Relaxed structures: Pnma LaYO3(110) on C2/m MnPS3(001)

1 cell of LaYO3(110) on 2 of MnPS3(001), with [001] along [1-10]; the film is strained by +2.7% and +0.0% in the plane and −1.0% along its normal. The learned potential PET-MAD placed the film on the substrate, for up to three pairs of terminations. DFT then relaxed up to 6 Å on each side of the interface, with the rest of the substrate held and the rest of the film rigid, and the same atoms of each slab alone.

The interface (16 La, 12 Mn, 48 O, 12 P, 36 S and 16 Y atoms), relaxed in r2SCAN+rVV10:
140
Lattice="3.0137 -5.2192 0 9.0411 5.2192 0 0 0 51.2" pbc="T T F"
S 3.032 -3.523 6.505
S 6.046 -1.696 6.505
S 3.108 0 6.513
S 9.135 0 6.513
S 6.046 1.696 6.505
S 9.059 3.523 6.505
P 5.069 0 7.025
P 11.096 0 7.025
Mn 5.066 -3.475 8.122
Mn 2.052 -1.744 8.122
Mn 8.08 -1.744 8.122
Mn 8.08 1.744 8.122
P 5.063 0 9.22
P 11.091 0 9.22
S 4.086 -1.696 9.739
S 0.997 0 9.732
S 7.024 0 9.732
S 4.086 1.696 9.739
S 10.114 1.696 9.739
S 7.1 3.523 9.739
S 5.019 -3.523 13.002
S 2.006 -1.696 13.002
S 8.033 -1.696 13.002
S 5.095 0 13.01
S 11.123 0 13.01
S 8.033 1.696 13.002
P 1.029 0 13.522
P 7.056 0 13.522
Mn 4.04 -1.744 14.619
Mn 4.04 1.744 14.619
Mn 10.067 1.744 14.619
Mn 7.054 3.475 14.619
P 1.023 0 15.716
P 7.051 0 15.716
S 3.06 -3.523 16.236
S 6.074 -1.696 16.236
S 2.985 0 16.228
S 9.012 0 16.228
S 6.074 1.696 16.236
S 9.088 3.523 16.236
S 3.979 -1.705 19.493
S 1.045 0.001 19.519
S 7.091 0 19.494
S 3.985 1.688 19.489
S 10.021 1.707 19.512
S 7.023 3.532 19.506
P 3.009 -0.006 20.04
P 9.049 0.006 20.038
Mn 3.006 -3.473 21.123
Mn 6.018 -1.752 21.075
Mn 6.034 1.737 21.073
Mn 9.047 3.482 21.135
P 9.035 -0.004 22.246
P 3.01 -0.017 22.251
S 5.026 -3.532 22.745
S 2.02 -1.712 22.747
S 8.062 -1.737 22.68
S 5.002 0.011 22.677
S 10.997 -0.004 22.77
S 8.039 1.683 22.772
La 6.145 -1.602 25.32
O 3.825 -1.611 25.462
O 4.008 1.583 25.537
O 8.483 -1.108 25.857
Y 2.966 -3.271 26.51
Y 5.989 2.079 26.489
O 5.891 -0.179 27.118
La 3.345 0.074 27.301
O 7.99 2.131 27.373
O 4.739 -3.293 27.732
O 11.18 0.277 27.705
O 1.973 -1.913 27.757
La 8.794 0.043 27.854
O 4.863 2.541 28.258
Y 8.966 3.641 28.712
Y 5.953 -1.678 28.923
O 4.062 -0.675 29.461
La 2.947 -3.282 29.845
O 7.234 -0.053 29.814
O 7.083 3.791 30.029
O 9.648 1.898 30.099
O 0.854 -0.204 30.327
La 5.835 1.807 30.305
O 6.038 -2.996 30.674
Y 2.927 0.065 31.272
Y 8.954 0.065 31.27
O 2.796 -2.106 31.882
O 5.001 0.345 32.199
La 9.124 3.545 32.266
O 8.18 -1.718 32.445
O 7.848 1.56 32.543
La 5.84 -1.836 32.723
O 10.658 0.135 32.79
O 1.828 0.8 33.104
Y 2.899 -3.427 33.717
Y 5.917 1.79 33.714
O 9.998 2.785 34.326
O 4.186 -1.772 34.642
La 9.005 0.192 34.713
O 3.978 2.021 34.88
O 6.665 0.078 34.984
La 2.707 0.039 35.163
O 6.828 3.235 35.233
O 3 -4.752 35.549
Y 5.891 -1.703 36.162
Y 8.905 3.516 36.164
O 8.774 1.345 36.774
O 1.939 -1.423 37.091
La 6.061 1.777 37.158
O 5.117 -3.486 37.337
O 4.786 -0.208 37.435
La 2.778 -3.604 37.615
O 7.595 -1.633 37.682
O 7.806 4.251 37.996
Y 2.854 0.022 38.606
Y 8.877 0.024 38.609
O 6.936 1.017 39.218
O 10.171 1.681 39.529
La 5.912 -1.621 39.564
O 3.58 -1.724 39.84
O 0.906 0.325 39.756
La 8.758 3.537 40.014
O 3.803 1.452 40.089
O 8.934 -1.319 40.439
Y 5.861 1.754 40.979
Y 2.78 -3.428 41.164
O 5.768 -0.44 41.591
O 7.952 1.986 42.021
O 11.069 -0.148 42.126
La 2.966 0.142 42.057
O 1.603 -1.806 42.208
O 4.584 -3.325 42.502
La 8.682 -0.342 42.611
O 4.644 2.538 42.839
Y 8.737 3.488 43.332
Y 5.628 -1.597 43.372
O 4.141 -0.128 44.048
O 7.011 -0.083 44.322
O 6.89 3.508 44.418
La 5.636 1.624 44.712

The strained slab of Pnma LaYO3(110) alone (16 La, 48 O and 16 Y atoms), relaxed in r2SCAN+rVV10:
80
Lattice="3.0137 -5.2192 0 9.0411 5.2192 0 0 0 33.6" pbc="T T F"
La 6.164 -1.619 7.117
O 3.873 -1.678 7.308
O 4.015 1.573 7.389
O 8.469 -1.15 7.701
Y 2.996 -3.293 8.393
Y 5.987 2.055 8.36
O 5.902 -0.224 8.939
La 3.363 0.051 9.14
O 8.004 2.107 9.221
O 11.182 0.243 9.547
O 4.753 -3.328 9.624
O 1.993 -1.926 9.625
La 8.801 0.016 9.694
O 4.873 2.51 10.128
Y 8.974 3.621 10.569
Y 5.961 -1.693 10.774
O 4.082 -0.664 11.312
La 2.956 -3.297 11.717
O 7.245 -0.061 11.658
O 7.087 3.779 11.878
O 9.661 1.889 11.963
O 0.856 -0.221 12.191
La 5.843 1.793 12.168
O 6.03 -3 12.538
Y 2.933 0.056 13.127
Y 8.96 0.056 13.126
O 2.802 -2.116 13.738
O 5.008 0.336 14.054
La 9.13 3.536 14.122
O 8.186 -1.727 14.3
O 7.855 1.551 14.399
La 5.847 -1.845 14.579
O 10.664 0.126 14.646
O 1.834 0.791 14.959
Y 2.905 -3.437 15.573
Y 5.923 1.781 15.57
O 10.005 2.775 16.182
O 4.192 -1.781 16.498
La 9.011 0.183 16.569
O 3.985 2.012 16.736
O 6.672 0.069 16.839
La 2.713 0.03 17.019
O 6.834 3.226 17.089
O 3.006 -4.761 17.404
Y 5.898 -1.712 18.018
Y 8.912 3.507 18.019
O 8.781 1.336 18.63
O 1.945 -1.432 18.946
La 6.067 1.768 19.014
O 5.123 -3.495 19.192
O 4.792 -0.217 19.291
La 2.784 -3.613 19.471
O 7.601 -1.642 19.538
O 7.813 4.242 19.851
Y 2.86 0.013 20.462
Y 8.883 0.015 20.465
O 6.942 1.008 21.074
La 5.918 -1.63 21.42
O 10.177 1.672 21.385
O 0.912 0.316 21.612
O 3.586 -1.733 21.695
O 3.809 1.443 21.945
La 8.764 3.528 21.87
O 8.941 -1.328 22.295
Y 5.867 1.744 22.835
Y 2.787 -3.437 23.02
O 5.774 -0.449 23.446
La 2.972 0.133 23.913
O 7.958 1.977 23.877
O 11.075 -0.157 23.982
O 1.609 -1.815 24.064
O 4.591 -3.334 24.358
La 8.688 -0.351 24.467
O 4.65 2.529 24.694
Y 5.634 -1.606 25.228
Y 8.743 3.479 25.188
O 4.147 -0.137 25.903
O 7.018 -0.092 26.177
O 6.896 3.499 26.274
La 5.642 1.615 26.567
